Relaxed structures from a DFT study of one Fe atom on free-standing monolayer h-BN with a divacancy

They can include metastable forms and reference structures, such as a clean host or a free molecule. Learned potentials proposed many of the starting structures, and made any amorphous part.

A slab (35 B, 1 Fe and 35 N atoms, net moment 2 μB), relaxed in r2SCAN+rVV10:
71
Lattice="14.9964 0 0 -7.4982 12.9873 0 0 0 14" pbc="T T F"
N 1.873 6.146 6.537
N 4.376 6.131 6.526
B 3.123 6.854 6.525
N 3.111 8.291 6.537
B 5.639 2.526 6.646
N 3.136 3.983 6.582
N 5.634 3.966 6.595
B 1.884 4.71 6.581
B 4.386 4.693 6.56
B 6.887 4.681 6.614
N -0.632 6.147 6.628
N 6.879 6.123 6.594
B 5.626 6.841 6.559
B 8.129 6.839 6.644
B 0.617 6.863 6.577
N 0.61 8.305 6.583
N 5.616 8.278 6.58
B -0.639 9.026 6.639
B 1.863 9.019 6.577
B 4.36 8.999 6.581
N 1.858 10.459 6.629
B 4.367 0.373 6.743
B 6.873 0.361 6.696
B 9.38 0.352 6.739
N 4.384 1.811 6.679
N 6.884 1.802 6.678
B 3.148 2.549 6.666
B 8.142 2.517 6.697
N 0.639 4.006 6.657
N 8.136 3.96 6.669
B -0.625 4.704 6.685
B 9.388 4.676 6.696
B 11.882 4.686 6.737
N -3.126 6.135 6.695
N 9.378 6.123 6.676
B -1.882 6.863 6.662
B 10.621 6.853 6.694
N -4.387 8.303 6.716
N -1.891 8.309 6.667
N 8.121 8.284 6.677
B -3.14 9.028 6.715
B 6.864 8.985 6.665
B 9.358 9.017 6.741
N 4.347 10.429 6.657
N -0.644 10.469 6.668
B -1.891 11.191 6.716
B 0.613 11.184 6.664
B 3.111 11.175 6.686
N -1.887 12.633 6.718
N 0.621 12.625 6.697
N 1.9 1.84 6.776
N 9.389 1.795 6.752
B 10.652 2.507 6.797
B 0.637 2.581 6.811
N -1.864 3.973 6.771
N 10.637 3.957 6.751
N 6.853 10.42 6.775
N -5.656 10.474 6.836
N -3.151 10.476 6.752
B 5.581 11.143 6.811
B -4.399 11.197 6.822
N -4.402 12.647 6.838
N 3.124 12.614 6.772
B 11.897 0.33 6.903
B 1.882 0.417 6.92
N 11.902 1.786 6.895
B 13.161 2.517 6.903
B 8.077 11.147 6.919
N -0.566 1.876 7.023
N 5.59 12.538 7.023
Fe 14.847 0.085 7.475

A slab (35 B and 35 N atoms), relaxed in r2SCAN+rVV10:
70
Lattice="14.9964 0 0 -7.4982 12.9873 0 0 0 14" pbc="T T F"
B 1.807 0.139 13.995
B 4.373 0.337 13.997
B 6.868 0.361 13.997
B 9.353 0.381 13.994
B 11.831 0.428 13.99
N 1.808 1.634 13.993
N 4.347 1.774 13.996
N 6.846 1.807 13.997
N 9.331 1.825 13.995
N -0.711 1.884 13.982
N 11.799 1.85 13.99
B 0.596 2.418 13.989
B 3.067 2.436 13.994
B 5.593 2.52 13.997
B 8.087 2.543 13.996
B 13.046 2.533 13.988
B 10.565 2.562 13.993
N 0.607 3.904 13.99
N 3.094 3.907 13.993
N -1.901 3.981 13.989
N 5.6 3.967 13.996
N 8.094 3.989 13.996
N 10.587 4 13.994
B 1.858 4.644 13.991
B -0.629 4.66 13.99
B 4.346 4.672 13.994
B 6.848 4.709 13.996
B 9.343 4.719 13.995
B 11.849 4.703 13.992
N -3.126 6.141 13.994
N -0.612 6.11 13.992
N 1.882 6.105 13.992
N 4.377 6.135 13.993
N 6.866 6.16 13.996
N 9.36 6.161 13.996
B -1.859 6.838 13.994
B 0.639 6.836 13.992
B 3.132 6.854 13.992
B 5.629 6.893 13.994
B 8.116 6.889 13.996
B 10.623 6.865 13.996
N -4.356 8.304 13.997
N -1.845 8.28 13.995
N 0.653 8.285 13.993
N 3.155 8.311 13.992
N 8.138 8.341 13.996
N 5.666 8.36 13.993
B -3.091 8.999 13.997
B -0.595 9.006 13.995
B 1.901 9.022 13.993
B 9.397 9.037 13.996
B 4.409 9.062 13.992
B 6.926 9.119 13.994
N -3.073 10.436 13.998
N -5.572 10.477 13.996
N -0.592 10.451 13.996
N 1.904 10.469 13.993
N 4.424 10.515 13.992
N 6.991 10.61 13.993
B -4.306 11.148 13.997
B -1.837 11.171 13.997
B 0.65 11.184 13.995
B 3.151 11.208 13.992
B 5.706 11.268 13.991
B 8.285 11.359 13.994
N -4.358 12.58 13.997
N -1.868 12.613 13.998
N 0.621 12.63 13.996
N 3.104 12.649 13.992
N 5.515 12.667 13.988
